Relaxed point defects in AlN (P63mc)

Each is one defect in a periodic cell, named by the atoms that it adds and removes. Nearby atoms may have rearranged, and its site needn't be the most stable one. Unless it was free, the lattice is the bulk crystal's, which may come from another functional.

One N vacancy (Al54N53, charge +3), loosely relaxed in r2SCAN:
107
Lattice="9.2842 0 0 4.6421 8.0403 0 0 0 15.0829" pbc="T T T"
Al 3.09 5.352 -0.002
Al 9.279 1.781 1.792
N 1.564 2.687 1.876
N 4.635 2.672 1.9
N 7.705 2.688 1.875
N 6.183 5.354 1.9
N 9.277 5.351 1.893
N 12.37 5.353 1.9
N 4.634 8.005 1.875
N 7.728 8.035 1.893
N 10.826 8.035 1.892
Al 3.096 1.776 2.473
Al 6.179 1.776 2.473
Al 4.636 4.462 2.495
Al 7.735 4.47 2.471
Al 10.823 4.47 2.474
Al 6.193 7.141 2.471
Al 9.28 7.142 2.475
Al 12.365 7.14 2.473
N 3.089 1.794 4.393
N 6.187 1.796 4.393
N 4.639 4.464 4.406
N 7.726 4.457 4.392
N 10.836 4.456 4.394
N 6.179 7.139 4.392
N 9.28 7.143 4.4
N 12.385 7.139 4.393
Al 4.642 0.89 5.033
Al 3.108 3.58 5.044
Al 6.174 3.582 5.044
Al 4.641 6.236 5.043
Al 7.739 6.253 5.034
Al 10.828 6.253 5.034
Al 1.863 0.707 5.161
Al 7.421 0.71 5.16
Al 9.281 3.939 5.162
N 1.543 0.899 6.933
N 4.646 0.894 6.92
N 7.747 0.9 6.931
N 3.095 3.574 6.921
N 6.194 3.574 6.921
N 9.286 3.566 6.933
N 4.645 6.258 6.92
N 7.741 6.257 6.92
N 10.833 6.258 6.92
Al 1.57 2.694 7.58
Al 4.647 2.692 7.569
Al 7.723 2.694 7.581
Al 3.107 5.36 7.568
Al 6.187 5.36 7.569
Al 9.29 5.393 7.608
Al 4.647 8.023 7.58
Al 7.767 8.031 7.608
Al 10.814 8.032 7.608
N 0.007 0.008 9.444
N 1.551 2.684 9.445
N 4.648 2.685 9.438
N 7.745 2.684 9.445
N 3.1 5.366 9.437
N 6.197 5.366 9.438
N 3.099 0.007 9.458
N 6.199 0.007 9.458
N 9.291 5.362 9.458
Al 1.544 0.901 10.081
Al 4.646 0.905 10.073
Al 7.748 0.9 10.08
Al 3.101 3.579 10.063
Al 6.19 3.579 10.063
Al 9.288 3.568 10.081
Al 4.646 6.253 10.063
Al 7.734 6.253 10.073
Al 10.843 6.253 10.074
N 1.542 0.899 11.981
N 4.643 0.893 11.954
N 7.745 0.899 11.98
N 3.096 3.575 11.953
N 6.19 3.575 11.954
N 9.286 3.567 11.981
N 4.643 6.253 11.953
N 7.74 6.255 11.954
N 10.831 6.255 11.954
Al 3.102 1.787 12.563
Al 6.18 1.787 12.563
Al 9.283 1.786 12.596
Al 4.641 4.465 12.57
Al 7.73 4.472 12.563
Al 10.835 4.472 12.563
Al 6.191 7.138 12.561
Al 9.283 7.146 12.57
Al 12.375 7.138 12.562
N 3.104 1.778 14.464
N 6.17 1.779 14.464
N 4.637 4.462 14.478
N 7.727 4.478 14.464
N 10.83 4.478 14.464
N 6.195 7.131 14.462
N 9.279 7.142 14.473
N 12.364 7.131 14.463
N 9.279 1.782 14.619
Al 1.614 2.717 15.031
Al 7.655 2.718 15.03
Al 4.636 7.947 15.03
Al 4.634 2.677 15.081
Al 6.179 5.352 15.081
Al 9.276 5.36 15.073
Al 7.735 8.03 15.073
Al 10.819 8.031 15.072

One N vacancy (Al54N53, charge -3), loosely relaxed in r2SCAN:
107
Lattice="9.2842 0 0 4.6421 8.0403 0 0 0 15.0829" pbc="T T T"
Al 4.624 2.666 0.028
Al 10.807 2.663 0.009
Al 6.174 5.347 0.009
Al 9.272 5.349 0.011
Al 12.361 5.347 0.026
Al 7.723 8.029 0.009
Al 10.82 8.029 0.005
N 7.685 2.692 1.825
N 4.629 7.957 1.807
N 4.604 2.655 1.906
N 10.795 2.655 1.871
N 6.164 5.334 1.875
N 12.341 5.329 1.902
N 9.267 5.352 1.885
N 7.723 8.023 1.881
N 10.812 8.025 1.872
Al 6.197 1.768 2.539
Al 4.622 4.453 2.547
Al 7.721 4.452 2.522
Al 6.174 7.129 2.518
Al 9.274 7.14 2.522
Al 12.368 7.149 2.536
Al 9.214 1.72 2.568
Al 3.036 1.762 2.553
Al 10.787 4.424 2.552
N 3.011 1.76 4.446
N 6.177 1.77 4.4
N 10.769 4.417 4.446
N 4.636 4.469 4.438
N 7.715 4.528 4.385
N 6.248 7.079 4.376
N 12.339 7.127 4.393
N 9.292 7.152 4.413
Al 4.639 0.901 5.029
Al 8.058 1.039 5.04
Al 6.246 3.541 5.036
Al 3.069 3.562 5.042
Al 10.831 6.245 5.03
Al 4.641 6.35 5.041
Al 7.758 6.259 5.022
Al 1.34 0.814 5.094
Al 9.144 3.455 5.107
N 4.659 0.904 6.942
N 3.118 3.591 6.948
N 6.194 3.599 6.949
N 7.761 6.271 6.946
N 10.845 6.271 6.944
N 1.643 0.919 7.049
N 7.7 0.887 7.033
N 4.663 6.24 6.955
N 9.341 3.65 7.062
Al 9.304 0.041 7.415
Al 6.203 0.015 7.548
Al 4.665 2.696 7.539
Al 7.775 2.686 7.452
Al 3.116 5.379 7.54
Al 6.207 5.374 7.54
Al 3.138 0.014 7.57
Al 1.578 2.701 7.562
Al 9.312 5.402 7.575
N 0.023 0.009 9.402
N 4.658 2.691 9.447
N 7.75 2.704 9.416
N 3.107 5.374 9.447
N 6.212 5.376 9.446
N 3.13 0.002 9.468
N 6.189 0.004 9.458
N 1.575 2.703 9.469
N 9.3 5.397 9.472
Al 1.558 0.898 9.998
Al 4.657 0.901 10.05
Al 7.757 0.906 9.974
Al 3.111 3.586 10.046
Al 6.213 3.58 10.023
Al 9.292 3.588 10.006
Al 4.657 6.279 10.013
Al 7.752 6.266 10.052
Al 10.844 6.268 10.05
N 1.553 0.895 11.922
N 4.645 0.898 11.949
N 7.738 0.896 11.908
N 3.102 3.579 11.95
N 6.193 3.577 11.936
N 9.287 3.579 11.927
N 4.646 6.256 11.93
N 7.741 6.255 11.946
N 10.835 6.254 11.948
Al 9.283 1.785 12.532
Al 6.192 7.149 12.548
Al 12.379 7.151 12.548
Al 3.091 1.785 12.562
Al 6.193 1.785 12.553
Al 4.645 4.469 12.565
Al 7.74 4.467 12.554
Al 10.828 4.465 12.563
Al 9.285 7.147 12.566
N 6.172 1.775 14.441
N 9.269 1.773 14.423
N 7.731 4.467 14.438
N 6.192 7.135 14.431
N 12.359 7.132 14.434
N 3.08 1.775 14.453
N 4.627 4.456 14.457
N 10.816 4.456 14.453
N 9.274 7.139 14.456
Al 7.718 2.673 15.068
Al 4.63 8.014 15.057

One N vacancy (Al54N53, charge -1), loosely relaxed in r2SCAN:
107
Lattice="9.2842 0 0 4.6421 8.0403 0 0 0 15.0829" pbc="T T T"
Al 4.645 2.668 0.009
Al 7.764 2.652 0.044
Al 6.19 5.342 0.011
Al 9.285 5.347 0.008
Al 12.371 5.349 0.018
Al 7.735 8.026 0.003
Al 10.832 8.023 0.006
N 1.577 2.698 1.846
N 4.628 7.953 1.822
N 4.649 2.663 1.888
N 6.192 5.332 1.889
N 12.362 5.345 1.913
N 9.281 5.351 1.889
N 7.737 8.024 1.885
N 10.827 8.022 1.887
N 7.806 2.623 1.953
Al 9.427 1.661 2.542
Al 3.081 1.776 2.517
Al 6.202 1.768 2.512
Al 7.748 4.448 2.519
Al 10.812 4.447 2.528
Al 4.64 4.453 2.518
Al 6.183 7.14 2.517
Al 9.282 7.137 2.509
Al 12.378 7.144 2.522
N 3.121 1.806 4.415
N 6.142 1.782 4.38
N 10.763 4.416 4.435
N 4.625 4.466 4.416
N 7.701 4.526 4.389
N 6.196 7.091 4.408
N 9.286 7.148 4.407
N 12.395 7.221 4.429
Al 1.508 0.897 4.84
Al 4.639 0.892 5.03
Al 3.076 3.572 5.036
Al 6.213 3.564 5.03
Al 4.64 6.261 5.031
Al 7.74 6.265 5.032
Al 10.832 6.261 5.034
Al 7.759 1.093 5.107
Al 9.117 3.516 5.143
N 1.505 0.923 6.841
N 4.633 0.902 6.933
N 3.095 3.584 6.937
N 6.18 3.587 6.937
N 4.643 6.255 6.935
N 7.734 6.275 6.937
N 10.832 6.266 6.933
N 7.717 0.863 7.008
N 9.304 3.64 7.037
Al 3.062 0.032 7.513
Al 9.283 0.006 7.539
Al 4.644 2.694 7.545
Al 7.75 2.686 7.505
Al 10.829 2.696 7.539
Al 6.192 5.37 7.545
Al 12.379 5.372 7.548
Al 6.176 0.001 7.562
Al 9.289 5.406 7.576
N 0.01 0.007 9.437
N 3.085 0.018 9.42
N 1.555 2.683 9.438
N 4.646 2.69 9.439
N 7.737 2.69 9.429
N 6.194 5.369 9.439
N 12.38 5.371 9.44
N 6.181 0.006 9.452
N 9.286 5.39 9.461
Al 1.546 0.902 10.047
Al 4.636 0.901 10.042
Al 7.736 0.903 10.029
Al 3.096 3.579 10.042
Al 6.196 3.577 10.042
Al 9.281 3.583 10.025
Al 4.645 6.26 10.042
Al 7.734 6.268 10.045
Al 10.833 6.264 10.055
N 1.553 0.892 11.944
N 4.645 0.894 11.946
N 7.74 0.893 11.938
N 3.097 3.574 11.943
N 6.191 3.574 11.948
N 9.288 3.574 11.937
N 4.645 6.253 11.943
N 7.74 6.253 11.946
N 10.833 6.254 11.946
Al 3.098 1.785 12.564
Al 6.195 1.785 12.571
Al 9.284 1.785 12.558
Al 4.64 4.464 12.569
Al 7.74 4.459 12.57
Al 10.831 4.467 12.561
Al 6.192 7.141 12.561
Al 9.285 7.144 12.566
Al 12.376 7.143 12.558
N 6.198 7.127 14.448
N 12.37 7.13 14.445
N 3.103 1.774 14.455
N 6.205 1.779 14.476
N 9.294 1.768 14.451
N 7.743 4.442 14.474
N 4.639 4.459 14.466
N 10.83 4.463 14.451
N 9.285 7.136 14.46
Al 1.553 2.674 15.07
Al 4.639 8.009 15.057

One N vacancy (Al54N53, charge +2, atomic moments summing to 0.3 μB), loosely relaxed in r2SCAN:
107
Lattice="9.2842 0 0 4.6421 8.0403 0 0 0 15.0829" pbc="T T T"
Al 3.09 5.352 -0.001
Al 6.18 5.352 0
N 1.561 2.685 1.886
N 4.635 2.674 1.897
N 7.71 2.686 1.887
N 6.183 5.354 1.899
N 9.277 5.352 1.893
N 12.372 5.353 1.898
N 4.636 8.01 1.887
N 7.729 8.035 1.893
N 10.826 8.035 1.893
Al 9.279 1.781 2.072
Al 3.101 1.775 2.489
Al 6.174 1.775 2.489
Al 4.637 4.462 2.501
Al 7.733 4.476 2.49
Al 10.826 4.476 2.489
Al 6.197 7.137 2.489
Al 9.28 7.143 2.491
Al 12.362 7.136 2.489
N 3.089 1.791 4.398
N 6.189 1.793 4.398
N 4.639 4.464 4.405
N 7.729 4.46 4.399
N 10.833 4.458 4.398
N 6.181 7.141 4.399
N 9.281 7.144 4.402
N 12.384 7.141 4.398
Al 4.642 0.883 5.04
Al 3.104 3.579 5.042
Al 6.178 3.58 5.043
Al 4.642 6.24 5.042
Al 7.743 6.256 5.039
Al 10.823 6.257 5.041
Al 1.715 0.793 5.108
Al 7.57 0.796 5.106
Al 9.282 3.77 5.109
N 1.544 0.897 6.935
N 4.644 0.895 6.925
N 7.743 0.897 6.935
N 3.096 3.574 6.924
N 6.191 3.575 6.925
N 9.285 3.569 6.936
N 4.644 6.255 6.924
N 7.738 6.256 6.925
N 10.834 6.256 6.925
Al 1.564 2.69 7.57
Al 4.646 2.687 7.563
Al 7.727 2.69 7.571
Al 3.102 5.362 7.562
Al 6.19 5.362 7.563
Al 9.288 5.382 7.58
Al 4.646 8.029 7.571
Al 7.756 8.035 7.581
Al 10.821 8.036 7.582
N 0.006 0.006 9.442
N 3.099 0.006 9.447
N 6.197 0.006 9.448
N 1.552 2.685 9.441
N 4.648 2.685 9.438
N 7.743 2.685 9.443
N 3.1 5.365 9.438
N 6.196 5.366 9.439
N 9.29 5.363 9.447
Al 1.547 0.899 10.065
Al 4.646 0.901 10.061
Al 7.744 0.899 10.066
Al 3.101 3.578 10.057
Al 6.19 3.578 10.057
Al 9.288 3.572 10.066
Al 4.646 6.254 10.057
Al 7.737 6.254 10.061
Al 10.839 6.254 10.061
N 1.546 0.897 11.963
N 4.643 0.893 11.95
N 7.741 0.897 11.964
N 3.096 3.574 11.951
N 6.191 3.575 11.951
N 9.286 3.571 11.964
N 4.644 6.254 11.951
N 7.74 6.255 11.951
N 10.832 6.255 11.951
Al 3.099 1.786 12.564
Al 6.183 1.786 12.564
Al 9.283 1.786 12.58
Al 4.641 4.465 12.568
Al 7.733 4.47 12.564
Al 10.834 4.47 12.564
Al 6.191 7.142 12.563
Al 9.283 7.146 12.567
Al 12.376 7.142 12.562
N 3.096 1.78 14.467
N 6.178 1.781 14.467
N 9.279 1.782 14.534
N 4.637 4.462 14.473
N 7.729 4.47 14.467
N 10.829 4.47 14.467
N 6.189 7.136 14.466
N 9.28 7.142 14.47
N 12.37 7.137 14.466
Al 1.575 2.694 15.047
Al 7.694 2.695 15.046
Al 4.636 7.992 15.046
Al 4.635 2.675 15.081
Al 9.277 5.358 15.078
Al 7.733 8.031 15.077
Al 10.822 8.031 15.077

One N vacancy (Al54N53, charge -2, atomic moments summing to 0.3 μB), loosely relaxed in r2SCAN:
107
Lattice="9.2842 0 0 4.6421 8.0403 0 0 0 15.0829" pbc="T T T"
Al 4.626 2.67 0.022
Al 6.174 5.353 0.009
Al 9.271 5.354 0.01
Al 12.364 5.353 0.018
Al 7.724 8.035 0.009
Al 10.818 8.036 0.005
Al 13.913 8.038 0.002
N 7.685 2.687 1.836
N 1.546 2.677 1.855
N 4.612 2.661 1.908
N 6.166 5.348 1.88
N 12.353 5.346 1.896
N 9.268 5.354 1.888
N 7.727 8.031 1.885
N 10.812 8.032 1.878
N 13.909 8.031 1.868
Al 3.05 1.77 2.545
Al 6.188 1.776 2.53
Al 10.801 4.439 2.538
Al 4.625 4.46 2.535
Al 7.723 4.453 2.52
Al 6.177 7.143 2.515
Al 9.274 7.142 2.517
Al 12.365 7.152 2.521
Al 9.253 1.826 2.562
N 3.018 1.758 4.444
N 6.211 1.765 4.408
N 10.798 4.437 4.435
N 4.631 4.468 4.429
N 7.703 4.51 4.395
N 6.245 7.072 4.375
N 9.291 7.147 4.41
N 12.341 7.14 4.384
Al 4.644 0.893 5.033
Al 9.186 3.471 4.99
Al 3.075 3.562 5.039
Al 6.215 3.554 5.03
Al 10.833 6.249 5.028
Al 4.642 6.334 5.036
Al 7.758 6.251 5.028
Al 1.368 0.785 5.107
Al 8.003 0.94 5.091
N 4.657 0.898 6.939
N 3.115 3.585 6.943
N 6.196 3.589 6.94
N 4.657 6.24 6.947
N 7.76 6.259 6.942
N 10.843 6.259 6.937
N 1.636 0.909 7.034
N 7.693 0.899 7.031
N 9.321 3.595 6.963
Al 9.302 0.034 7.441
Al 4.661 2.688 7.542
Al 7.758 2.688 7.507
Al 3.115 5.371 7.542
Al 6.204 5.37 7.54
Al 9.308 5.363 7.546
Al 3.136 0.003 7.57
Al 6.192 0.005 7.556
Al 1.575 2.692 7.554
N 0.016 0.006 9.406
N 4.656 2.686 9.444
N 7.75 2.699 9.431
N 3.105 5.37 9.442
N 6.207 5.37 9.441
N 9.298 5.372 9.447
N 1.565 2.698 9.456
N 7.768 8.036 9.463
N 10.83 8.038 9.456
Al 1.556 0.893 10.007
Al 7.752 0.897 9.998
Al 3.106 3.582 10.043
Al 6.205 3.58 10.034
Al 9.293 3.58 10.033
Al 4.653 6.273 10.022
Al 7.751 6.256 10.048
Al 10.84 6.258 10.047
Al 4.654 0.896 10.052
N 1.551 0.896 11.927
N 4.644 0.897 11.948
N 7.738 0.896 11.921
N 3.099 3.578 11.945
N 6.191 3.578 11.94
N 9.286 3.579 11.939
N 4.644 6.256 11.935
N 7.739 6.255 11.946
N 10.833 6.255 11.948
Al 9.283 1.784 12.545
Al 3.092 1.786 12.56
Al 6.189 1.786 12.556
Al 4.641 4.468 12.565
Al 7.736 4.469 12.561
Al 10.83 4.467 12.564
Al 9.283 7.148 12.566
Al 6.188 7.15 12.557
Al 12.379 7.151 12.556
N 6.173 1.779 14.445
N 9.271 1.785 14.438
N 7.728 4.47 14.448
N 3.085 1.778 14.451
N 4.629 4.46 14.46
N 10.819 4.466 14.454
N 6.181 7.144 14.45
N 9.274 7.143 14.458
N 12.366 7.142 14.451
Al 7.716 2.677 15.07
Al 10.818 2.672 15.079

One Al vacancy (Al53N54, charge -3), relaxed in r2SCAN:
107
Lattice="9.2842 0 0 4.6421 8.0403 0 0 0 15.0829" pbc="T T T"
Al 7.733 2.672 0.004
Al 10.821 2.672 0.002
Al 13.92 8.036 0.004
N 1.605 2.711 1.929
N 4.636 2.675 1.897
N 7.666 2.71 1.931
N 3.09 5.354 1.898
N 6.184 5.355 1.897
N 9.278 5.353 1.902
N 4.636 7.96 1.931
N 7.73 8.036 1.901
N 10.826 8.035 1.9
Al 9.281 1.783 2.272
Al 3.098 1.79 2.504
Al 6.178 1.789 2.505
Al 4.64 4.463 2.49
Al 7.724 4.465 2.503
Al 10.838 4.465 2.503
Al 6.183 7.134 2.504
Al 9.28 7.143 2.492
Al 12.377 7.133 2.504
N 9.283 1.786 4.328
N 3.1 1.783 4.408
N 6.181 1.782 4.408
N 4.641 4.465 4.399
N 7.734 4.471 4.407
N 10.832 4.471 4.407
N 6.193 7.14 4.408
N 9.283 7.145 4.402
N 12.372 7.14 4.407
Al 1.531 0.904 4.994
Al 4.643 0.894 5.027
Al 7.755 0.904 4.994
Al 3.095 3.573 5.024
Al 6.192 3.572 5.024
Al 9.286 3.554 4.995
Al 4.643 6.255 5.024
Al 7.738 6.253 5.026
Al 10.833 6.253 5.027
N 1.549 0.9 6.895
N 4.647 0.899 6.909
N 7.746 0.9 6.895
N 3.101 3.578 6.917
N 6.194 3.577 6.917
N 9.29 3.573 6.896
N 4.648 6.257 6.917
N 7.74 6.257 6.909
N 10.839 6.257 6.909
Al 3.1 0.008 7.549
Al 6.2 0.008 7.549
Al 9.292 5.363 7.549
Al 0.008 0.013 7.554
Al 1.55 2.683 7.555
Al 4.65 2.684 7.557
Al 7.75 2.682 7.555
Al 3.101 5.368 7.556
Al 6.199 5.367 7.556
N 0.009 0.007 9.417
N 3.111 0.003 9.403
N 6.192 0.004 9.403
N 1.557 2.688 9.417
N 4.651 2.69 9.432
N 7.745 2.688 9.418
N 3.105 5.367 9.431
N 6.196 5.367 9.432
N 9.293 5.376 9.403
Al 1.547 0.902 10.114
Al 4.649 0.89 10.072
Al 7.751 0.903 10.115
Al 3.09 3.573 10.07
Al 6.207 3.572 10.07
Al 9.29 3.571 10.114
Al 4.648 6.272 10.07
Al 7.75 6.262 10.073
Al 10.83 6.264 10.072
N 1.687 0.815 11.898
N 7.606 0.818 11.899
N 9.286 3.735 11.899
N 4.645 0.906 11.958
N 3.106 3.58 11.955
N 6.185 3.579 11.955
N 4.645 6.246 11.955
N 10.844 6.25 11.958
N 7.731 6.25 11.958
Al 3.055 1.766 12.553
Al 6.232 1.765 12.552
Al 7.776 4.441 12.552
Al 10.795 4.441 12.552
Al 4.643 4.467 12.565
Al 9.284 7.146 12.556
Al 6.187 7.193 12.551
Al 12.382 7.194 12.55
N 3.097 1.788 14.479
N 6.18 1.787 14.479
N 4.639 4.463 14.48
N 7.727 4.465 14.481
N 10.836 4.465 14.479
N 6.184 7.135 14.48
N 9.28 7.142 14.482
N 12.376 7.135 14.478
N 9.279 1.78 14.94
Al 3.077 0.001 15.071
Al 6.194 0 15.07
Al 4.636 2.669 15.074
Al 9.279 5.34 15.072
Al 6.189 5.357 15.075
Al 12.369 5.357 15.075

One Al vacancy (Al53N54, charge -2, atomic moments summing to 0.7 μB), loosely relaxed in r2SCAN:
107
Lattice="9.2842 0 0 4.6421 8.0403 0 0 0 15.0829" pbc="T T T"
Al 9.285 0.006 0.016
Al 4.634 2.672 0.001
Al 7.747 2.674 0.014
Al 10.81 2.666 0.003
Al 6.19 5.357 0.001
Al 12.369 5.353 0.002
Al 10.835 8.038 0.001
N 1.591 2.703 1.923
N 4.637 2.675 1.898
N 7.679 2.704 1.931
N 6.185 5.355 1.899
N 9.279 5.353 1.9
N 12.374 5.354 1.898
N 4.636 7.974 1.932
N 7.73 8.036 1.9
N 10.828 8.036 1.902
Al 9.28 1.783 2.339
Al 3.095 1.79 2.506
Al 6.181 1.79 2.51
Al 4.64 4.464 2.496
Al 7.727 4.465 2.507
Al 10.836 4.463 2.505
Al 6.184 7.136 2.507
Al 9.28 7.143 2.496
Al 12.379 7.135 2.51
N 3.1 1.783 4.409
N 6.182 1.783 4.412
N 9.283 1.786 4.351
N 4.641 4.465 4.401
N 7.734 4.471 4.409
N 10.832 4.472 4.408
N 6.194 7.141 4.409
N 9.284 7.146 4.402
N 12.372 7.141 4.412
Al 1.537 0.901 5.001
Al 4.643 0.893 5.028
Al 7.751 0.901 5.003
Al 3.095 3.574 5.022
Al 6.192 3.574 5.023
Al 9.286 3.561 5.001
Al 4.644 6.255 5.022
Al 7.739 6.254 5.026
Al 10.832 6.254 5.028
N 1.55 0.9 6.903
N 4.65 0.9 6.916
N 7.747 0.9 6.908
N 3.102 3.579 6.918
N 6.194 3.579 6.92
N 9.29 3.575 6.904
N 4.648 6.257 6.919
N 7.74 6.257 6.912
N 10.841 6.259 6.916
Al 0.011 0.009 7.546
Al 3.102 0.007 7.542
Al 6.199 0.007 7.545
Al 1.553 2.686 7.549
Al 7.749 2.688 7.546
Al 9.292 5.367 7.541
Al 4.649 2.686 7.552
Al 3.103 5.366 7.551
Al 6.199 5.368 7.55
N 0.013 0.005 9.42
N 3.111 0.002 9.404
N 6.195 0.005 9.417
N 1.556 2.688 9.418
N 4.652 2.69 9.434
N 7.745 2.693 9.419
N 3.106 5.367 9.433
N 6.199 5.368 9.431
N 9.293 5.377 9.402
Al 7.757 0.907 10.038
Al 1.554 0.903 10.086
Al 4.642 0.893 10.057
Al 3.091 3.573 10.063
Al 6.203 3.579 10.061
Al 9.294 3.578 10.091
Al 4.652 6.265 10.061
Al 7.751 6.262 10.066
Al 10.83 6.255 10.059
N 1.685 0.805 11.887
N 7.552 0.786 11.869
N 9.278 3.729 11.89
N 4.656 0.898 11.95
N 3.103 3.579 11.954
N 6.188 3.586 11.951
N 4.651 6.246 11.951
N 7.734 6.252 11.955
N 10.843 6.263 11.951
Al 3.053 1.778 12.564
Al 6.193 1.812 12.586
Al 10.798 4.435 12.561
Al 4.641 4.465 12.572
Al 7.769 4.452 12.563
Al 9.277 7.141 12.565
Al 12.4 7.135 12.584
Al 6.194 7.175 12.564
N 3.096 1.788 14.473
N 6.185 1.789 14.48
N 4.64 4.464 14.478
N 7.727 4.466 14.478
N 10.836 4.465 14.473
N 6.186 7.135 14.478
N 9.283 7.144 14.478
N 12.38 7.138 14.479
N 9.276 1.778 14.847
Al 3.079 0 15.078
Al 9.279 5.342 15.078

One interstitial N atom (Al54N55, charge +1, atomic moments summing to 1.4 μB), loosely relaxed in r2SCAN:
109
Lattice="9.2842 0 0 4.6421 8.0403 0 0 0 15.0829" pbc="T T T"
N 3.154 0.055 1.791
N 9.218 0.055 1.792
N 6.187 0.013 1.892
N 4.648 2.714 1.881
N 7.724 2.714 1.879
N 10.827 2.693 1.884
N 6.186 5.389 1.864
N 9.281 5.379 1.882
N 12.376 5.379 1.883
Al 6.188 7.229 2.063
Al 3.108 1.818 2.469
Al 6.188 1.806 2.486
Al 9.266 1.818 2.469
Al 4.639 4.495 2.489
Al 7.737 4.495 2.487
Al 10.83 4.484 2.488
Al 9.281 7.163 2.481
Al 12.379 7.163 2.482
N 6.189 7.657 3.885
N 3.126 1.837 4.384
N 6.188 1.79 4.391
N 9.25 1.837 4.386
N 7.748 4.449 4.394
N 4.633 4.45 4.397
N 10.831 4.483 4.399
N 9.267 7.153 4.404
N 12.395 7.153 4.405
N 6.19 6.783 4.826
Al 4.646 0.912 5.024
Al 7.733 0.912 5.027
Al 1.547 1.138 5.032
Al 3.094 3.591 5.027
Al 6.191 3.569 5.026
Al 9.288 3.591 5.028
Al 10.833 6.269 5.023
Al 4.467 6.122 5.163
Al 7.915 6.12 5.159
N 1.549 0.893 6.889
N 4.643 0.899 6.913
N 7.739 0.9 6.916
N 3.09 3.578 6.924
N 6.191 3.582 6.917
N 9.293 3.578 6.923
N 10.833 6.258 6.921
N 4.607 6.232 7.004
N 7.776 6.231 7
Al 6.193 0.01 7.55
Al 4.646 2.687 7.547
Al 7.741 2.688 7.548
Al 3.108 0.005 7.552
Al 9.278 0.006 7.552
Al 1.551 2.686 7.562
Al 9.319 5.349 7.602
Al 12.351 5.35 7.602
Al 6.193 5.354 7.58
N 3.096 0.012 9.43
N 6.193 0.009 9.429
N 9.29 0.013 9.43
N 1.551 2.684 9.433
N 4.646 2.693 9.427
N 7.741 2.693 9.427
N 6.193 5.367 9.448
N 9.296 5.365 9.462
N 12.375 5.365 9.462
Al 4.644 0.905 10.041
Al 7.739 0.906 10.043
Al 1.549 0.898 10.052
Al 3.096 3.577 10.054
Al 6.192 3.579 10.053
Al 9.287 3.577 10.055
Al 4.645 6.264 10.052
Al 7.738 6.264 10.051
Al 10.834 6.266 10.06
N 1.548 0.906 11.947
N 4.644 0.908 11.934
N 7.737 0.907 11.936
N 3.095 3.59 11.941
N 6.19 3.585 11.944
N 9.286 3.59 11.941
N 4.646 6.273 11.949
N 7.735 6.273 11.948
N 10.832 6.268 11.94
Al 3.097 1.807 12.548
Al 9.28 1.807 12.549
Al 9.29 7.16 12.549
Al 6.189 1.798 12.56
Al 4.64 4.481 12.555
Al 7.737 4.48 12.555
Al 10.831 4.483 12.561
Al 6.189 7.162 12.567
Al 12.371 7.159 12.55
N 3.098 1.827 14.438
N 9.278 1.827 14.439
N 9.3 7.159 14.437
N 12.36 7.159 14.438
N 6.188 1.805 14.46
N 4.637 4.486 14.451
N 7.738 4.486 14.451
N 10.83 4.485 14.46
N 6.188 7.176 14.506
Al 3.143 0.048 15.007
Al 9.23 0.048 15.007
Al 6.186 5.347 15.046
Al 6.186 0.018 15.076
Al 4.643 2.704 15.073
Al 7.728 2.704 15.071
Al 10.829 2.701 15.069
Al 9.284 5.379 15.069
Al 12.373 5.378 15.07
